Relaxed point defects in Li2SiTeSe2 (Cmc21)

Each is one defect in a periodic cell, named by the atoms that it adds and removes. Nearby atoms may have rearranged, and its site needn't be the most stable one. Unless it was free, the lattice is the bulk crystal's, which may come from another functional.

Si in place of one Te atom (Li16Se16Si9Te7, charge -2), loosely relaxed in r2SCAN+rVV10:
48
Lattice="0 7.249 -6.7449 0 7.249 6.7449 12.1492 0 0" pbc="T T T"
Te 6.071 8.419 -4.342
Se 4.174 4.963 -4.17
Se 7.983 4.963 -4.164
Se 1.859 8.575 -4.176
Se 10.283 8.592 -4.171
Si 6.077 5.972 -3.584
Li 2.097 6.243 -3.313
Li 10.066 6.248 -3.32
Si 0.006 9.607 -3.298
Li 3.797 9.814 -3.234
Li 8.336 9.808 -3.23
Te 0.001 2.491 -1.025
Te 6.085 6.089 -0.993
Si 0.058 9.747 -1.002
Te 6.069 13.319 -0.959
Se 4.179 2.289 -0.782
Se 7.981 2.28 -0.773
Se 1.906 5.928 -0.804
Se 10.244 5.926 -0.807
Se 1.856 13.241 -0.802
Se 10.286 13.215 -0.824
Se 4.137 9.506 -0.748
Se 8.031 9.516 -0.739
Si 0.003 11.935 -0.409
Si 6.076 1.268 -0.193
Si 0 4.913 -0.197
Si 6.087 8.544 -0.216
Li 1.958 8.358 0.034
Li 10.252 8.375 0
Li 3.784 11.906 0.046
Li 2.108 1.039 0.115
Li 10.056 1.018 0.115
Li 3.893 4.668 0.097
Li 8.268 4.659 0.107
Li 8.35 11.915 0.052
Te 0.011 12.005 2.277
Te 0.005 4.761 2.363
Te 6.08 8.381 2.39
Se 4.173 4.94 2.602
Se 7.972 4.932 2.612
Se 1.908 8.57 2.579
Se 10.246 8.583 2.556
Si 0.002 9.627 3.118
Si 6.074 5.956 3.185
Li 2.112 6.214 3.477
Li 10.041 6.222 3.454
Li 3.901 9.834 3.45
Li 8.258 9.835 3.46

Si in place of one Li atom (Li15Se16Si9Te8, charge +3), loosely relaxed in r2SCAN+rVV10:
48
Lattice="0 7.249 -6.7449 0 7.249 6.7449 12.1492 0 0" pbc="T T T"
Te 0.02 4.798 -4.338
Te 6.096 8.346 -4.315
Se 1.899 8.642 -4.339
Se 8.03 4.961 -4.155
Se 10.24 8.67 -4.17
Se 4.217 4.902 -4.136
Si 12.066 9.779 -3.664
Si 6.117 5.908 -3.534
Li 2.246 6.177 -3.361
Li 9.979 6.275 -3.287
Li 4.07 9.894 -3.283
Li 8.206 9.883 -3.208
Te 0.298 9.893 -1.101
Te 12.079 2.415 -0.962
Te 6.118 6.034 -0.96
Te 6.061 13.235 -0.985
Se 7.571 2.382 -0.863
Se 1.933 5.9 -0.889
Se 10.248 5.74 -0.839
Se 4.207 9.463 -0.833
Se 8.035 9.466 -0.762
Se 10.211 13.228 -0.794
Se 3.895 2.135 -0.707
Se 1.924 13.456 -0.63
Si 0.06 4.967 -0.186
Si 6.117 8.467 -0.211
Si 5.963 1.069 -0.093
Si 12.064 12.253 -0.147
Li 10.092 8.194 0.023
Li 9.617 1.071 0.107
Si 1.954 1.168 0.087
Li 3.92 4.703 0.107
Li 2.32 8.163 0.132
Li 8.252 11.808 0.128
Li 8.2 4.619 0.196
Li 4.022 11.771 0.153
Te 0.089 4.927 2.376
Te 6.082 8.384 2.377
Se 7.985 4.942 2.637
Se 4.171 4.958 2.577
Se 1.952 8.569 2.577
Se 10.257 8.606 2.58
Si 0.039 9.553 3.043
Si 6.083 5.971 3.151
Li 9.961 6.243 3.434
Li 3.943 9.821 3.414
Li 8.188 9.855 3.405
Li 2.302 6.284 3.509

Si in place of one Li atom (Li15Se16Si9Te8, charge +2, atomic moments summing to 0.6 μB), relaxed in r2SCAN+rVV10:
48
Lattice="0 7.249 -6.7449 0 7.249 6.7449 12.1492 0 0" pbc="T T T"
Te 0.008 4.768 -4.33
Te 6.06 8.407 -4.35
Se 1.851 8.608 -4.328
Se 4.205 4.955 -4.182
Se 8.013 4.993 -4.176
Se 10.184 8.64 -4.168
Si 6.103 5.962 -3.579
Si 12.047 9.686 -3.625
Li 2.214 6.185 -3.346
Li 9.986 6.26 -3.268
Li 3.955 9.857 -3.3
Li 8.175 9.893 -3.214
Te 0.155 9.73 -1.056
Te 6.129 6.064 -0.996
Te 5.997 13.328 -0.987
Te 12.124 2.408 -0.934
Se 1.933 5.895 -0.851
Se 7.862 2.311 -0.845
Se 4.146 2.374 -0.78
Se 10.266 5.783 -0.805
Se 4.192 9.492 -0.83
Se 8.021 9.498 -0.755
Se 10.175 13.121 -0.795
Se 1.831 13.301 -0.67
Si 6.063 1.21 -0.158
Si 0.058 4.931 -0.167
Si 6.104 8.493 -0.222
Si 12.039 12.131 -0.156
Si 2.128 1.136 0.032
Li 9.808 0.957 0.118
Li 3.954 4.784 0.14
Li 2.277 8.196 0.144
Li 10.058 8.205 0.066
Li 3.925 11.836 0.099
Li 8.151 11.852 0.1
Li 8.224 4.607 0.162
Te 0.056 4.856 2.405
Te 6.075 8.397 2.366
Se 4.162 4.958 2.606
Se 7.967 4.962 2.619
Se 1.956 8.566 2.623
Se 10.272 8.588 2.602
Si 0.041 9.558 3.117
Si 6.069 5.986 3.161
Li 3.956 9.87 3.395
Li 8.213 9.873 3.397
Li 2.244 6.246 3.526
Li 9.969 6.229 3.454
